Relaxed surfaces of Rb4BiY3O8 (P63/mmc)

Miller indices refer to the conventional cell with roughly a = 7.0 Å, c = 12.9 Å. A slab's termination, or an adsorbate's site, needn't be the most stable one. Unless it was free, the lattice is the bulk crystal's, which may come from another functional.

A (0001) slab (2 Bi, 16 O, 8 Rb and 6 Y atoms), relaxed in r2SCAN+rVV10 with the first 12 atoms held:
32
Lattice="7.0004 0 0 -3.5002 6.0625 0 0 0 28.8378" pbc="T T F"
O 0 4.042 12.329
O 1.814 1.047 12.361
O 5.187 1.047 12.361
O 3.5 3.968 12.361
Rb 0 2.018 14.419
Rb 3.5 2.021 14.419
Rb -1.753 5.054 14.419
Rb 1.753 5.054 14.419
O 1.814 1.047 16.477
O 5.187 1.047 16.477
O 0 4.042 16.509
O 3.5 3.968 16.477
Rb 1.746 0.906 8.233
Rb 5.255 0.906 8.233
O 0 2.034 9.98
O 3.5 1.955 10.021
O -1.715 5.069 10.077
O 1.715 5.069 10.077
Y -1.748 3.046 11.125
Y 1.748 3.046 11.125
Bi 3.5 6.024 11.25
Y 0 6.046 11.251
Y 1.762 3.047 17.601
Y 5.239 3.047 17.601
Bi 0 0.093 17.709
Y 3.5 0.037 17.758
O 3.5 2.092 18.745
O 0 2.109 18.762
O -1.659 4.961 18.879
O 1.659 4.961 18.879
Rb 3.5 4.023 20.589
Rb 0 3.884 20.661

A (10-10) slab (4 Bi, 32 O, 16 Rb and 12 Y atoms), relaxed in r2SCAN+rVV10:
64
Lattice="7.0004 0 0 0 12.9378 0 0 0 30.0458" pbc="T T F"
O 0 11.896 8.259
O 3.5 11.848 8.374
Y 1.731 12.785 9.093
Y 5.269 12.785 9.093
Rb 3.5 9.515 9.643
Rb 0 9.558 9.621
O 0 1.207 10.149
O 3.5 1.262 10.089
Rb 1.739 3.169 10.814
Rb 5.262 3.169 10.814
O 1.663 11.732 11.029
O 5.337 11.732 11.029
O 1.752 7.713 11.146
O 5.248 7.713 11.146
Bi 3.5 6.537 11.878
Y 0 0.011 12.047
Bi 3.5 0.012 11.998
Y 0 6.685 12.143
O 1.6 5.306 12.98
O 5.401 5.306 12.98
Rb 1.778 9.772 12.991
Rb 5.222 9.772 12.991
O 1.695 1.175 13.103
O 5.306 1.175 13.103
O 3.5 7.511 13.801
Rb 3.5 3.25 13.935
Rb 0 3.239 13.989
O 0 7.68 14.044
O 0 11.814 14.102
O 3.5 11.753 14.208
Y 1.741 6.425 14.988
Y 5.259 6.425 14.988
Y 1.759 12.893 15.058
Y 5.241 12.893 15.058
O 0 5.284 15.838
O 3.5 5.346 15.944
O 3.5 1.211 16.002
Rb 0 9.719 16.11
Rb 3.5 9.708 16.056
O 0 1.042 16.245
O 1.805 7.644 16.943
O 5.195 7.644 16.943
Rb 1.722 3.303 17.055
Rb 5.278 3.303 17.055
O 1.901 11.775 17.066
O 5.1 11.775 17.066
Y 3.5 0.216 17.903
Bi 0 6.481 18.047
Y 3.5 6.479 17.999
Bi 0 0.068 18.167
O 1.748 1.244 18.9
O 5.252 1.244 18.9
O 1.837 5.263 19.017
O 5.163 5.263 19.017
Rb 1.761 9.638 19.232
Rb 5.239 9.638 19.232
O 3.5 7.675 19.897
O 0 7.731 19.956
Rb 0 3.046 20.403
Rb 3.5 3.089 20.425
Y 1.769 6.316 20.953
Y 5.231 6.316 20.953
O 0 5.379 21.672
O 3.5 5.427 21.787

A (10-11) slab (4 Bi, 32 O, 16 Rb and 12 Y atoms), relaxed in r2SCAN+rVV10 with the first 28 atoms held:
64
Lattice="7.0004 0 0 3.5002 14.2877 0 0 0 26.9826" pbc="T T F"
Rb 1.753 5.786 11.637
Rb 5.248 5.786 11.637
O 3.5 3.462 11.746
O 7 3.464 11.666
Y 1.75 1.999 12.095
Y 5.25 1.999 12.095
Bi 3.5 9.143 12.095
Y 7 9.143 12.095
O 7 0.536 12.445
O 3.5 0.534 12.525
Rb 5.248 12.5 12.554
Rb 8.753 12.5 12.554
O 7 7.249 13.44
O 3.5 7.189 13.493
O 5.314 9.764 13.543
O 8.687 9.764 13.543
O 1.814 2.222 14.391
O 5.187 2.222 14.391
Rb 3.5 4.499 14.383
Rb 7 4.498 14.386
Y 3.5 0.713 14.84
Bi 7 0.713 14.84
Y 5.25 7.857 14.84
Y 8.75 7.857 14.84
Rb 3.5 11.216 15.295
Rb 7 11.214 15.298
O 5.314 13.491 15.289
O 8.687 13.491 15.289
O 7 9.839 8.19
O 3.5 9.585 8.267
Rb 3.5 6.959 8.517
Rb 7 7.087 8.506
O 1.743 4.694 9.154
O 5.257 4.694 9.154
Bi 3.5 3.354 9.413
Y 5.243 10.183 9.356
Y 8.757 10.183 9.356
Y 7 3.317 9.529
Rb 3.5 13.892 9.635
Rb 7 13.958 9.686
O 1.635 1.74 9.878
O 5.365 1.74 9.878
O 3.5 11.244 10.623
O 5.323 8.43 10.678
O 8.678 8.43 10.678
O 7 11.045 10.828
O 1.926 5.965 16.074
O 5.075 5.965 16.074
O 3.5 8.607 16.172
O 7 8.376 16.305
O 3.5 0.948 17.101
O 7 0.957 17.245
Rb 1.748 3.144 17.225
Rb 5.252 3.144 17.225
Y 3.5 6.901 17.493
Y 5.255 13.672 17.468
Y 8.745 13.672 17.468
Bi 7 6.667 17.694
O 3.5 12.378 17.837
O 7 12.404 17.927
Rb 5.271 10.073 18.445
Rb 8.73 10.073 18.445
O 5.274 7.43 18.691
O 8.727 7.43 18.691

A (10-11) slab (6 Bi, 48 O, 24 Rb and 18 Y atoms), relaxed in r2SCAN+rVV10 with the first 43 atoms held:
96
Lattice="7.0004 0 0 3.5002 14.2877 0 0 0 32.4723" pbc="T T F"
O 3.5 0.534 12.525
Rb 5.248 12.5 12.554
Rb 8.753 12.5 12.554
O 7 7.249 13.44
O 3.5 7.189 13.493
O 5.314 9.764 13.543
O 8.687 9.764 13.543
O 1.814 2.222 14.391
O 5.187 2.222 14.391
Rb 3.5 4.499 14.383
Rb 7 4.498 14.386
Y 3.5 0.713 14.84
Bi 7 0.713 14.84
Y 5.25 7.857 14.84
Y 8.75 7.857 14.84
Rb 3.5 11.216 15.295
Rb 7 11.214 15.298
O 5.314 13.491 15.289
O 8.687 13.491 15.289
O 1.814 5.95 16.138
O 5.187 5.95 16.138
O 3.5 8.464 16.241
O 7 8.524 16.188
Rb 1.747 3.214 17.126
Rb 5.253 3.214 17.126
O 3.5 0.892 17.156
O 7 0.889 17.236
Y 3.5 6.571 17.585
Bi 7 6.571 17.585
Y 5.25 13.714 17.585
Y 8.75 13.714 17.585
O 7 12.252 17.934
Rb 5.253 9.927 18.044
Rb 8.748 9.927 18.044
O 3.5 12.249 18.014
O 3.5 4.677 18.929
O 7 4.617 18.983
O 1.814 7.191 19.033
O 5.187 7.191 19.033
Rb 3.5 1.925 19.875
Rb 7 1.927 19.873
O 5.187 13.938 19.881
O 8.814 13.938 19.881
O 7 9.806 8.195
O 3.5 9.598 8.27
Rb 3.5 6.952 8.485
Rb 7 7.053 8.503
O 1.744 4.695 9.156
O 5.257 4.695 9.156
Bi 3.5 3.344 9.329
Y 5.25 10.173 9.36
Y 8.751 10.173 9.36
Y 7 3.32 9.578
Rb 3.5 13.878 9.607
Rb 7 13.988 9.639
O 1.607 1.717 9.873
O 5.394 1.717 9.873
O 5.326 8.435 10.691
O 8.675 8.435 10.691
O 3.5 11.198 10.67
O 7 11.044 10.826
O 3.5 3.424 11.509
Rb 1.765 5.846 11.647
Rb 5.235 5.846 11.647
O 7 3.45 11.74
Y 1.745 1.947 12.094
Y 5.255 1.947 12.094
Bi 3.5 9.16 12.1
Y 7 9.152 12.11
O 7 0.524 12.436
Y 1.75 5.233 20.326
Y 5.251 5.233 20.326
Y 3.5 12.442 20.301
Bi 7 12.465 20.302
Rb 7 8.589 20.764
O 5.165 10.914 20.757
O 8.836 10.914 20.757
Rb 3.5 8.499 20.897
O 1.576 3.372 21.572
O 5.424 3.372 21.572
O 7 6.001 21.648
O 3.5 5.762 21.79
O 3.5 12.66 22.577
Rb 1.75 0.553 22.725
Rb 5.25 0.553 22.725
O 7 12.666 22.722
Y 5.243 11.089 22.924
Y 8.757 11.089 22.924
Y 7 4.322 22.99
Bi 3.5 4.086 23.201
O 7 9.787 23.303
O 3.5 9.823 23.429
Rb 5.24 7.516 23.993
Rb 8.761 7.516 23.993
O 1.773 4.865 24.183
O 5.228 4.865 24.183
